Relaxed structures: NaTaO3/LaAlO3 on Sr0.5Pb0.5GeO3(001)

Each layer is strained to the substrate's lattice, and an alloy is one ordered cell. In a superlattice, the layers' middles were held while the interfaces relaxed.

A superlattice of the two layers (Al11La11Na13O72Ta13), relaxed in r2SCAN:
120
Lattice="5.404 0 0 0 5.404 0 0 0 46.1513" pbc="T T T"
O 4.009 1.274 0.249
O 4.132 4.018 0.242
O 0.242 0.005 1.896
O 2.469 2.707 1.923
La 5.393 2.684 1.917
La 2.687 5.392 1.918
O 4.064 1.366 3.627
O 4.032 4.065 3.627
Al 2.698 2.699 3.805
Al 0.001 5.399 3.774
O 1.368 1.333 3.94
O 1.333 4.031 3.941
O 5.189 0 5.653
La 0.001 2.697 5.669
O 2.915 2.702 5.661
La 2.702 5.399 5.668
O 1.35 1.352 7.385
O 1.352 4.054 7.385
Al 0 0 7.532
Al 2.702 2.702 7.532
O 4.052 1.35 7.678
O 4.054 4.052 7.678
O 0.207 0 9.414
O 2.495 2.702 9.414
La 5.402 2.701 9.414
La 2.704 5.403 9.414
O 4.052 1.35 11.15
O 4.054 4.052 11.15
Al 0 0 11.297
Al 2.702 2.702 11.297
O 1.35 1.352 11.444
O 1.352 4.054 11.444
La 2.7 0.001 13.18
O 5.197 0 13.18
La 0.002 2.703 13.18
O 2.909 2.702 13.18
O 1.345 1.356 14.913
O 1.351 4.053 14.899
Al 2.706 2.704 15.054
Al 5.4 5.402 15.054
O 4.046 1.345 15.196
O 4.052 4.053 15.185
La 0.007 2.703 16.892
O 2.512 2.718 16.925
O 0.196 5.384 16.925
La 2.707 5.401 16.979
O 4.089 1.385 18.65
O 4.07 4.034 18.683
Al 0.006 0.006 18.797
Al 2.697 2.695 18.797
O 1.332 1.366 18.905
O 1.328 4.03 18.943
Na 2.718 0.01 20.448
La 0 2.719 20.46
O 5.168 0.023 20.739
O 2.895 2.617 20.741
O 1.634 4.338 22.428
O 1.006 1.682 22.526
Ta 2.702 2.679 22.68
Ta 0.002 5.388 22.67
O 4.376 3.717 22.816
O 3.749 1.05 22.932
O 0.316 0.038 24.635
O 2.399 2.829 24.637
Na 0.013 2.569 24.655
Na 2.675 5.271 24.661
O 3.773 1.072 26.333
O 4.344 3.766 26.36
Ta 5.4 0 26.594
Ta 2.709 2.708 26.597
O 1.073 1.629 26.81
O 1.634 4.333 26.852
O 3.042 2.608 28.541
Na 0.002 2.84 28.544
O 5.062 5.328 28.54
Na 2.705 0.144 28.554
O 1.072 1.628 30.245
O 1.63 4.33 30.245
Ta 0 0 30.496
Ta 2.702 2.702 30.496
O 3.774 1.074 30.747
O 4.332 3.776 30.747
O 0.338 0.084 32.453
Na 0.002 2.562 32.453
O 2.364 2.786 32.453
Na 2.7 5.264 32.453
O 3.774 1.074 34.159
O 4.332 3.776 34.159
Ta 0 0 34.41
Ta 2.702 2.702 34.41
O 1.072 1.628 34.661
O 1.63 4.33 34.661
Na 2.704 0.14 36.367
O 3.04 2.618 36.367
Na 5.402 2.842 36.367
O 5.066 5.32 36.367
O 1.069 1.632 38.06
O 1.624 4.333 38.059
Ta 2.693 2.707 38.284
Ta 5.402 0.003 38.366
O 3.766 1.088 38.576
O 4.316 3.782 38.577
O 0.333 0.094 40.28
Na 5.379 2.553 40.278
O 2.325 2.804 40.251
Na 2.692 5.276 40.272
O 3.769 1.098 41.969
O 4.31 3.798 41.973
Ta 2.676 2.708 42.134
Ta 5.383 0.003 42.325
O 1.069 1.647 42.474
O 1.625 4.338 42.477
O 3.045 2.643 44.14
Na 2.68 0.091 44.204
Na 0.002 2.818 44.206
O 5.094 5.359 44.212
O 1.243 1.412 46.005
Ta 2.685 2.71 45.983
O 1.402 4.164 45.998
Al 5.383 0.008 46.067
